Relaxed structures: I4/mmm TiGa3(101) on Fd-3m ZnAl2S4(111)

5 cells of TiGa3(101) on 2 of ZnAl2S4(111), with [1-3-1] along [1-10]; the film is strained by +1.6% and −4.5% in the plane and +1.1% along its normal. The learned potential PET-MAD placed the film on the substrate, for up to three pairs of terminations. DFT then relaxed up to 6 Å on each side of the interface, with the rest of the substrate held and the rest of the film rigid, and the same atoms of each slab alone.

The interface (32 Al, 60 Ga, 64 S, 20 Ti and 16 Zn atoms), relaxed in r2SCAN+rVV10:
192
Lattice="-3.5291 6.1126 0 -10.5874 -6.1126 0 0 0 50.4" pbc="T T F"
Al -7.093 4.054 7.201
Zn -3.343 2.145 7.846
S -12.106 -2.916 7.924
S -8.985 -2.914 7.968
S -10.545 -0.215 7.971
S -3.549 -0.081 8.082
Zn -10.836 1.893 8.066
S -8.785 3.069 8.09
S -5.378 3.071 8.082
S -3.549 6.099 8.145
S -7.033 0.005 8.192
Al -10.546 -4.05 9.324
Al -12.31 -0.998 9.324
Al -8.848 -1.034 9.365
Al -5.151 5.176 9.547
Al -5.424 -0.991 9.556
Al -7.098 1.902 9.555
S -10.593 -2.041 10.725
S -7.049 4.075 10.691
S -8.965 -5.177 10.837
S -7.094 -1.911 10.891
S -8.733 0.922 10.895
S -5.387 0.963 10.899
S -1.633 0.988 10.864
S -3.49 4.203 10.864
Zn -7.117 -4.108 11.653
Zn -3.49 2.06 11.667
Al -7.058 0 12.344
Al 0 0 12.344
Zn -10.587 -2.038 13.064
Zn -3.529 -2.037 13.064
S -10.587 -4.225 13.838
S -12.482 -0.944 13.838
S -8.693 -0.944 13.838
S -5.423 -0.944 13.838
S -1.635 -0.944 13.838
S -7.058 1.888 13.838
S -7.058 -4.075 13.944
S -3.529 2.037 13.944
Al -8.823 -5.094 15.225
Al -7.058 -2.038 15.225
Al -8.823 1.019 15.225
Al -5.294 1.019 15.225
Al -1.765 1.019 15.225
Al -3.529 4.075 15.225
S -7.058 0 16.507
S 0 0 16.507
S -8.693 -3.131 16.613
S -5.423 -3.131 16.613
S -10.587 0.15 16.613
S -3.529 0.15 16.613
S -5.164 2.981 16.613
S -1.894 2.981 16.613
Zn -10.587 -2.038 17.387
Zn -3.529 -2.037 17.387
Al -7.058 -4.075 18.107
Al -3.529 2.037 18.107
Zn -7.058 0 18.827
Zn 0 0 18.827
S -8.693 -5.019 19.601
S -7.058 -2.188 19.601
S -8.953 1.094 19.601
S -5.164 1.094 19.601
S -1.894 1.094 19.601
S -3.529 3.925 19.601
S -10.587 -2.038 19.707
S -3.529 -2.037 19.707
Al -8.823 -3.056 20.988
Al -5.294 -3.056 20.988
Al -10.587 0 20.988
Al -3.529 0 20.988
Al -5.294 3.056 20.988
Al -1.765 3.056 20.988
S -7.058 -4.075 22.27
S -3.529 2.037 22.27
S -10.587 -3.925 22.376
S -12.222 -1.094 22.376
S -8.953 -1.094 22.376
S -5.164 -1.094 22.376
S -1.894 -1.094 22.376
S -7.058 2.187 22.376
Zn -7.058 0 23.149
Zn 0 0 23.149
Al -10.587 -2.038 23.87
Al -3.529 -2.037 23.87
Zn -7.105 -4.062 24.569
Zn -3.551 2.106 24.589
S -3.481 -0.101 25.323
S -8.704 3.12 25.285
S -12.245 -2.966 25.438
S -8.989 -2.984 25.379
S -10.635 -0.127 25.362
S -7.075 0.068 25.412
S -5.431 3.191 25.406
S -0.032 0.023 25.569
Al -5.25 -1.009 26.57
Al -8.837 -0.948 26.675
Al -12.371 -1.002 26.818
Al -7.114 2.112 26.759
Al -10.584 -4.079 26.858
Al -1.85 -0.976 26.868
S -7.037 -1.921 27.852
S -5.375 0.964 27.942
S -10.556 -2.019 28.05
S -3.639 -1.988 28.077
S -8.652 0.901 28.153
S -12.44 0.87 28.303
S -3.643 4.289 28.269
S -1.581 1.085 28.353
Zn -10.543 1.995 28.528
Zn -3.554 2.119 28.844
Al -6.288 -0.443 29.548
Ga -10.848 -1.746 30.373
Ga -3.719 5.504 30.351
Ga -7.219 1.909 30.547
Ga -7.287 -2.861 30.614
Ga -3.969 0.566 30.674
Ti -11.93 0.766 30.927
Ti -1.501 1.762 30.998
Ti -4.753 -1.853 31.31
Ti -8.376 -0.528 31.329
Ti -4.833 3.017 31.369
Ga -12.882 -1.91 31.944
Ga -9.396 -3.039 32.011
Ga -2.243 -0.678 31.993
Ga -9.317 1.83 32.083
Ga -5.874 0.58 32.261
Ga -10.369 -5.406 32.86
Ga -10.447 -0.535 32.911
Ga -6.847 -1.848 33.035
Ga -3.288 1.777 33.027
Ga -6.831 3.068 33.079
Ga -7.897 -4.295 33.833
Ga -11.441 -3.091 33.821
Ga -4.322 4.222 33.836
Ga -4.321 -0.672 33.885
Ga -7.934 0.566 33.9
Ti -12.443 -0.676 34.63
Ti -8.934 -1.901 34.665
Ti -1.79 0.523 34.697
Ti -8.894 2.98 34.745
Ti -5.343 1.758 34.761
Ga -9.891 -4.382 35.566
Ga -6.357 -0.713 35.605
Ga -9.92 0.508 35.591
Ga -2.817 2.956 35.597
Ga -6.334 4.193 35.615
Ga -7.391 -3.193 36.459
Ga -10.92 -1.97 36.459
Ga -3.862 0.475 36.459
Ga -7.391 1.697 36.459
Ga -3.862 5.365 36.459
Ga -4.895 -1.997 37.337
Ga -8.424 -0.774 37.337
Ga -11.953 0.448 37.337
Ga -1.366 1.671 37.337
Ga -4.895 2.893 37.337
Ti -9.431 -3.25 38.201
Ti -2.373 -0.805 38.201
Ti -5.902 0.417 38.201
Ti -9.431 1.64 38.201
Ti -2.373 4.085 38.201
Ga -10.441 -5.73 39.055
Ga -6.912 -2.063 39.055
Ga -10.441 -0.84 39.055
Ga -3.383 1.605 39.055
Ga -6.912 2.827 39.055
Ga -7.941 -4.547 39.945
Ga -11.47 -3.325 39.945
Ga -4.412 -0.88 39.945
Ga -7.941 0.343 39.945
Ga -4.412 4.01 39.945
Ga -8.985 -2.152 40.741
Ga -12.514 -0.93 40.741
Ga -1.927 0.293 40.741
Ga -5.456 1.515 40.741
Ga -8.985 2.738 40.741
Ti -9.991 -4.636 41.697
Ti -6.462 -0.968 41.697
Ti -9.991 0.254 41.697
Ti -2.933 2.7 41.697
Ti -6.462 3.922 41.697
Ga -7.517 -3.613 42.622
Ga -11.046 -2.391 42.622
Ga -3.988 0.054 42.622
Ga -7.517 1.277 42.622
Ga -3.988 4.944 42.622
Ga -5.192 -2.746 43.264
Ga -8.722 -1.523 43.264
Ga -12.251 -0.301 43.264
Ga -1.663 0.922 43.264
Ga -5.192 2.144 43.264

The slab of Fd-3m ZnAl2S4(111) alone (32 Al, 64 S and 16 Zn atoms), relaxed in r2SCAN+rVV10:
112
Lattice="-3.5291 6.1126 0 -10.5874 -6.1126 0 0 0 35.84" pbc="T T F"
Al -7.093 4.054 7.004
Zn -3.343 2.145 7.649
S -12.106 -2.916 7.727
S -8.985 -2.914 7.771
S -10.545 -0.215 7.774
S -3.549 -0.081 7.885
Zn -10.836 1.893 7.869
S -8.785 3.069 7.893
S -5.378 3.071 7.885
S -3.549 6.099 7.949
S -7.033 0.005 7.995
Al -10.546 -4.05 9.127
Al -12.31 -0.998 9.128
Al -8.848 -1.034 9.168
Al -5.424 -0.991 9.36
Al -7.098 1.902 9.358
Al -5.151 5.176 9.351
S -10.593 -2.041 10.528
S -7.049 4.075 10.494
S -8.965 -5.177 10.64
S -7.094 -1.911 10.694
S -8.733 0.922 10.698
S -5.387 0.963 10.702
S -1.633 0.988 10.667
S -3.49 4.203 10.667
Zn -7.117 -4.108 11.456
Zn -3.49 2.06 11.47
Al -7.058 0 12.147
Al 0 0 12.147
Zn -10.587 -2.038 12.867
Zn -3.529 -2.037 12.867
S -10.587 -4.225 13.641
S -12.482 -0.944 13.641
S -8.693 -0.944 13.641
S -5.423 -0.944 13.641
S -1.635 -0.944 13.641
S -7.058 1.888 13.641
S -7.058 -4.075 13.747
S -3.529 2.037 13.747
Al -8.823 -5.094 15.028
Al -7.058 -2.038 15.028
Al -8.823 1.019 15.028
Al -5.294 1.019 15.028
Al -1.765 1.019 15.028
Al -3.529 4.075 15.028
S -7.058 0 16.31
S 0 0 16.31
S -8.693 -3.131 16.416
S -5.423 -3.131 16.416
S -10.587 0.15 16.416
S -3.529 0.15 16.416
S -5.164 2.981 16.416
S -1.894 2.981 16.416
Zn -10.587 -2.038 17.19
Zn -3.529 -2.037 17.19
Al -7.058 -4.075 17.91
Al -3.529 2.037 17.91
Zn -7.058 0 18.63
Zn 0 0 18.63
S -8.693 -5.019 19.404
S -7.058 -2.188 19.404
S -8.953 1.094 19.404
S -5.164 1.094 19.404
S -1.894 1.094 19.404
S -3.529 3.925 19.404
S -10.587 -2.038 19.51
S -3.529 -2.037 19.51
Al -8.823 -3.056 20.792
Al -5.294 -3.056 20.792
Al -10.587 0 20.792
Al -3.529 0 20.792
Al -5.294 3.056 20.792
Al -1.765 3.056 20.792
S -7.058 -4.075 22.073
S -3.529 2.037 22.073
S -10.587 -3.925 22.179
S -12.222 -1.094 22.179
S -8.953 -1.094 22.179
S -5.164 -1.094 22.179
S -1.894 -1.094 22.179
S -7.058 2.187 22.179
Zn -7.058 0 22.953
Zn 0 0 22.953
Al -10.587 -2.038 23.673
Al -3.529 -2.037 23.673
Zn -7.095 -4.096 24.355
Zn -3.481 2.066 24.369
S -5.2 -3.002 25.131
S -3.496 -0.129 25.133
S -5.389 3.15 25.133
S -12.213 -2.975 25.187
S -8.953 -3.021 25.159
S -10.623 -0.129 25.158
S -10.579 -6.108 25.297
S -7.066 -0.003 25.344
Al -8.968 -1.102 26.481
Al -5.162 -1.049 26.479
Al -7.019 2.168 26.479
Al -10.628 -4.093 26.698
Al -12.388 -1.044 26.698
Al -1.741 -1.004 26.658
S -3.556 -2.052 27.842
S -10.564 -2.024 27.889
Zn -3.278 2.184 27.907
S -7.034 -1.962 27.978
S -8.747 1.004 27.977
S -5.321 1.004 27.955
S -9.062 -5.231 28.091
S -1.606 0.872 28.055
S -3.577 4.288 28.055
Zn -7.241 -4.179 28.198
Al -7.023 0.023 28.8

The strained slab of I4/mmm TiGa3(101) alone (60 Ga and 20 Ti atoms), relaxed in r2SCAN+rVV10:
80
Lattice="-3.5291 6.1126 0 -10.5874 -6.1126 0 0 0 25.92" pbc="T T F"
Ga -7.295 -2.899 6.511
Ga -10.822 -1.676 6.511
Ga -3.764 0.77 6.511
Ga -7.294 1.993 6.51
Ga -3.765 5.66 6.511
Ti -4.869 -1.808 7.342
Ti -8.397 -0.586 7.342
Ti -11.927 0.637 7.342
Ti -1.339 1.859 7.343
Ti -4.868 3.082 7.342
Ga -9.378 -3.093 8.096
Ga -12.907 -1.871 8.094
Ga -2.32 -0.649 8.095
Ga -5.849 0.574 8.093
Ga -9.378 1.796 8.094
Ga -10.441 -5.591 9.06
Ga -6.912 -1.923 9.061
Ga -10.441 -0.7 9.061
Ga -3.382 1.745 9.061
Ga -6.912 2.967 9.06
Ga -7.915 -4.346 9.946
Ga -11.445 -3.123 9.946
Ga -4.387 -0.678 9.946
Ga -7.916 0.544 9.946
Ga -4.386 4.212 9.946
Ti -8.918 -1.911 10.839
Ti -12.447 -0.689 10.839
Ti -1.86 0.534 10.839
Ti -5.389 1.756 10.839
Ti -8.918 2.979 10.839
Ga -9.91 -4.372 11.697
Ga -6.381 -0.704 11.698
Ga -9.91 0.518 11.698
Ga -2.852 2.963 11.698
Ga -6.381 4.186 11.697
Ga -7.412 -3.192 12.581
Ga -10.941 -1.969 12.581
Ga -3.883 0.476 12.581
Ga -7.412 1.698 12.581
Ga -3.883 5.366 12.581
Ga -4.916 -1.996 13.459
Ga -8.445 -0.773 13.459
Ga -11.975 0.449 13.459
Ga -1.387 1.672 13.459
Ga -4.916 2.894 13.459
Ti -9.453 -3.249 14.324
Ti -2.395 -0.804 14.324
Ti -5.924 0.418 14.324
Ti -9.453 1.641 14.324
Ti -2.395 4.086 14.324
Ga -10.463 -5.729 15.178
Ga -6.934 -2.062 15.178
Ga -10.463 -0.839 15.178
Ga -3.405 1.606 15.178
Ga -6.934 2.828 15.178
Ga -7.962 -4.546 16.068
Ga -11.491 -3.324 16.068
Ga -4.433 -0.879 16.068
Ga -7.962 0.344 16.068
Ga -4.433 4.011 16.068
Ga -9.006 -2.151 16.864
Ga -12.535 -0.929 16.864
Ga -1.948 0.294 16.864
Ga -5.477 1.516 16.864
Ga -9.006 2.739 16.864
Ti -10.012 -4.635 17.82
Ti -6.483 -0.967 17.82
Ti -10.012 0.255 17.82
Ti -2.954 2.701 17.82
Ti -6.483 3.923 17.82
Ga -7.538 -3.612 18.744
Ga -11.067 -2.39 18.744
Ga -4.009 0.055 18.744
Ga -7.538 1.278 18.744
Ga -4.009 4.945 18.744
Ga -5.214 -2.745 19.387
Ga -8.743 -1.522 19.387
Ga -12.272 -0.3 19.387
Ga -1.685 0.923 19.387
Ga -5.214 2.145 19.387

The interface (32 Al, 60 Ga, 64 S, 20 Ti and 16 Zn atoms), relaxed in r2SCAN+rVV10:
192
Lattice="-3.5291 6.1126 0 -10.5874 -6.1126 0 0 0 50.4" pbc="T T F"
Al -7.093 4.054 7.041
Zn -3.343 2.145 7.687
S -12.106 -2.916 7.764
S -8.985 -2.914 7.809
S -10.545 -0.215 7.812
S -3.549 -0.081 7.923
Zn -10.836 1.893 7.906
S -8.785 3.069 7.931
S -5.378 3.071 7.922
S -7.033 0.005 8.032
S -3.549 6.099 7.986
Al -10.546 -4.05 9.165
Al -12.31 -0.998 9.165
Al -8.848 -1.034 9.205
Al -5.424 -0.991 9.397
Al -7.098 1.902 9.395
Al -5.151 5.176 9.388
S -7.049 4.075 10.531
S -10.593 -2.041 10.565
S -8.965 -5.177 10.677
S -7.094 -1.911 10.732
S -8.733 0.922 10.735
S -5.387 0.963 10.739
S -1.633 0.988 10.704
S -3.49 4.203 10.705
Zn -7.117 -4.108 11.493
Zn -3.49 2.06 11.508
Al -7.058 0 12.184
Al 0 0 12.184
Zn -10.587 -2.038 12.905
Zn -3.529 -2.037 12.905
S -10.587 -4.225 13.678
S -12.482 -0.944 13.678
S -8.693 -0.944 13.678
S -5.423 -0.944 13.678
S -1.635 -0.944 13.678
S -7.058 1.888 13.678
S -7.058 -4.075 13.784
S -3.529 2.037 13.784
Al -8.823 -5.094 15.066
Al -7.058 -2.038 15.066
Al -8.823 1.019 15.066
Al -5.294 1.019 15.066
Al -1.765 1.019 15.066
Al -3.529 4.075 15.066
S -7.058 0 16.348
S 0 0 16.348
S -8.693 -3.131 16.454
S -5.423 -3.131 16.454
S -10.587 0.15 16.454
S -3.529 0.15 16.454
S -5.164 2.981 16.454
S -1.894 2.981 16.454
Zn -10.587 -2.038 17.227
Zn -3.529 -2.037 17.227
Al -7.058 -4.075 17.948
Al -3.529 2.037 17.948
Zn -7.058 0 18.668
Zn 0 0 18.668
S -8.693 -5.019 19.441
S -7.058 -2.188 19.441
S -8.953 1.094 19.441
S -5.164 1.094 19.441
S -1.894 1.094 19.441
S -3.529 3.925 19.441
S -10.587 -2.038 19.547
S -3.529 -2.037 19.547
Al -8.823 -3.056 20.829
Al -5.294 -3.056 20.829
Al -10.587 0 20.829
Al -3.529 0 20.829
Al -5.294 3.056 20.829
Al -1.765 3.056 20.829
S -7.058 -4.075 22.111
S -3.529 2.037 22.111
S -10.587 -3.925 22.217
S -12.222 -1.094 22.217
S -8.953 -1.094 22.217
S -5.164 -1.094 22.217
S -1.894 -1.094 22.217
S -7.058 2.187 22.217
Zn -7.058 0 22.99
Zn 0 0 22.99
Al -10.587 -2.038 23.71
Al -3.529 -2.037 23.71
Zn -7.061 -4.072 24.409
Zn -3.522 2.034 24.436
S -12.189 -3.004 25.234
S -8.959 -2.999 25.188
S -5.182 -2.958 25.163
S -10.615 -0.142 25.184
S -3.481 -0.128 25.242
S -5.409 3.146 25.193
S -7.03 0.032 25.294
S -3.524 6.066 25.364
Al -8.831 -1.008 26.482
Al -7.065 2.124 26.547
Al -10.572 -4.105 26.617
Al -12.337 -1.056 26.635
Al -5.237 -1.027 26.582
Al -5.298 5.045 26.709
S -8.757 1.022 27.832
S -10.52 -1.984 27.91
S -3.545 -2.041 27.922
S -7.105 -1.876 27.889
S -3.482 3.904 27.868
S -5.44 0.914 27.999
S -12.423 0.961 27.977
S -1.452 0.867 28.151
Zn -7.137 -3.981 28.84
Zn -3.41 1.663 29.052
Al -7.256 0.004 29.291
Ga -10.187 -5.34 29.988
Ga -3.394 3.926 30.165
Ga -9.887 -1.535 30.255
Ga -4.54 -0.255 30.489
Ga -8.912 2.2 30.592
Ga -10.96 0.645 31.234
Ga -11.715 -3.061 31.281
Ga -6.656 -1.811 31.305
Ga -1.881 -0.591 31.327
Ga -6.055 1.912 31.312
Ti -9.052 -3.438 32.016
Ti -8.299 0.106 32.009
Ti -3.4 1.584 32.005
Ti -13.222 -0.839 32.121
Ti -4.08 -2.192 32.203
Ga -0.772 1.136 32.936
Ga -10.619 -1.326 33.027
Ga -9.927 2.293 33.045
Ga -4.96 3.591 32.959
Ga -5.682 -0.103 33.057
Ga -2.33 3.254 33.832
Ga -8.008 -1.71 33.855
Ga -3.02 -0.392 33.851
Ga -12.223 0.818 33.864
Ga -7.277 1.94 33.859
Ga -5.298 -2.026 34.745
Ga -4.597 1.674 34.73
Ga -3.899 5.342 34.743
Ga -10.268 -3.249 34.755
Ga -9.528 0.411 34.756
Ti -7.612 -3.616 35.601
Ti -11.853 -1.152 35.595
Ti -6.908 0.041 35.62
Ti -1.97 1.302 35.602
Ti -6.212 3.731 35.589
Ga -9.916 -5.2 36.481
Ga -9.21 -1.533 36.481
Ga -4.269 -0.31 36.481
Ga -8.504 2.135 36.481
Ga -3.563 3.357 36.481
Ga -11.493 -3.096 37.357
Ga -6.552 -1.874 37.357
Ga -1.611 -0.651 37.357
Ga -10.787 0.571 37.357
Ga -5.846 1.794 37.357
Ga -8.836 -3.438 38.235
Ga -3.895 -2.215 38.235
Ga -13.071 -0.993 38.235
Ga -8.13 0.23 38.235
Ga -3.189 1.452 38.235
Ti -11.117 -5.033 39.073
Ti -10.412 -1.366 39.073
Ti -5.471 -0.143 39.073
Ti -9.706 2.302 39.073
Ti -4.765 3.524 39.073
Ga -7.772 -1.743 39.978
Ga -2.832 -0.521 39.978
Ga -12.007 0.702 39.978
Ga -7.066 1.924 39.978
Ga -2.126 3.147 39.978
Ga -10.097 -3.298 40.832
Ga -5.156 -2.075 40.832
Ga -9.391 0.37 40.832
Ga -4.45 1.592 40.832
Ga -3.744 5.26 40.832
Ga -7.426 -3.641 41.784
Ga -11.661 -1.196 41.784
Ga -6.72 0.027 41.784
Ga -1.779 1.249 41.784
Ga -6.014 3.694 41.784
Ti -9.677 -5.246 42.545
Ti -8.971 -1.578 42.545
Ti -4.031 -0.356 42.545
Ti -8.266 2.089 42.545
Ti -3.325 3.312 42.545
Ga -11.156 -3.142 43.401
Ga -6.215 -1.92 43.401
Ga -1.274 -0.697 43.401
Ga -10.45 0.525 43.401
Ga -5.51 1.748 43.401

The strained slab of I4/mmm TiGa3(101) alone (60 Ga and 20 Ti atoms), relaxed in r2SCAN+rVV10:
80
Lattice="-3.5291 6.1126 0 -10.5874 -6.1126 0 0 0 25.92" pbc="T T F"
Ga -10.637 -5.069 6.499
Ga -9.931 -1.401 6.499
Ga -4.99 -0.179 6.499
Ga -9.225 2.266 6.499
Ga -4.284 3.489 6.499
Ga -11.814 -2.989 7.147
Ga -6.873 -1.767 7.147
Ga -1.933 -0.544 7.147
Ga -11.108 0.678 7.147
Ga -6.168 1.901 7.147
Ti -8.973 -3.376 8.074
Ti -4.032 -2.153 8.074
Ti -13.208 -0.931 8.074
Ti -8.267 0.292 8.074
Ti -3.326 1.514 8.074
Ga -10.559 -1.304 9.03
Ga -5.619 -0.081 9.03
Ga -0.678 1.141 9.03
Ga -9.854 2.364 9.03
Ga -4.913 3.586 9.03
Ga -7.896 -1.648 9.829
Ga -2.955 -0.425 9.829
Ga -12.131 0.798 9.829
Ga -7.19 2.02 9.829
Ga -2.249 3.243 9.829
Ga -10.16 -3.226 10.713
Ga -5.219 -2.004 10.713
Ga -9.454 0.441 10.713
Ga -4.513 1.664 10.713
Ga -3.808 5.332 10.713
Ti -7.532 -3.591 11.586
Ti -11.767 -1.146 11.586
Ti -6.826 0.077 11.586
Ti -1.886 1.299 11.586
Ti -6.12 3.744 11.586
Ga -9.83 -5.189 12.459
Ga -9.124 -1.522 12.459
Ga -4.183 -0.299 12.459
Ga -8.418 2.146 12.459
Ga -3.477 3.368 12.459
Ga -11.407 -3.086 13.336
Ga -6.466 -1.863 13.336
Ga -1.525 -0.641 13.336
Ga -10.701 0.582 13.336
Ga -5.76 1.804 13.336
Ga -8.749 -3.427 14.213
Ga -12.984 -0.982 14.213
Ga -8.044 0.241 14.213
Ga -3.103 1.463 14.213
Ga -7.338 3.908 14.213
Ti -11.031 -5.022 15.051
Ti -10.325 -1.355 15.051
Ti -5.385 -0.132 15.051
Ti -9.62 2.313 15.051
Ti -4.679 3.535 15.051
Ga -7.686 -1.732 15.957
Ga -2.745 -0.51 15.957
Ga -11.921 0.713 15.957
Ga -6.98 1.935 15.957
Ga -2.039 3.158 15.957
Ga -10.011 -3.287 16.811
Ga -5.07 -2.064 16.811
Ga -9.305 0.38 16.811
Ga -4.364 1.603 16.811
Ga -3.658 5.271 16.811
Ga -7.339 -3.63 17.762
Ga -11.574 -1.185 17.762
Ga -6.634 0.038 17.762
Ga -1.693 1.26 17.762
Ga -5.928 3.705 17.762
Ti -9.591 -5.235 18.524
Ti -8.885 -1.568 18.524
Ti -3.944 -0.345 18.524
Ti -8.179 2.1 18.524
Ti -3.239 3.323 18.524
Ga -11.07 -3.131 19.38
Ga -6.129 -1.909 19.38
Ga -1.188 -0.686 19.38
Ga -10.364 0.536 19.38
Ga -5.423 1.759 19.38
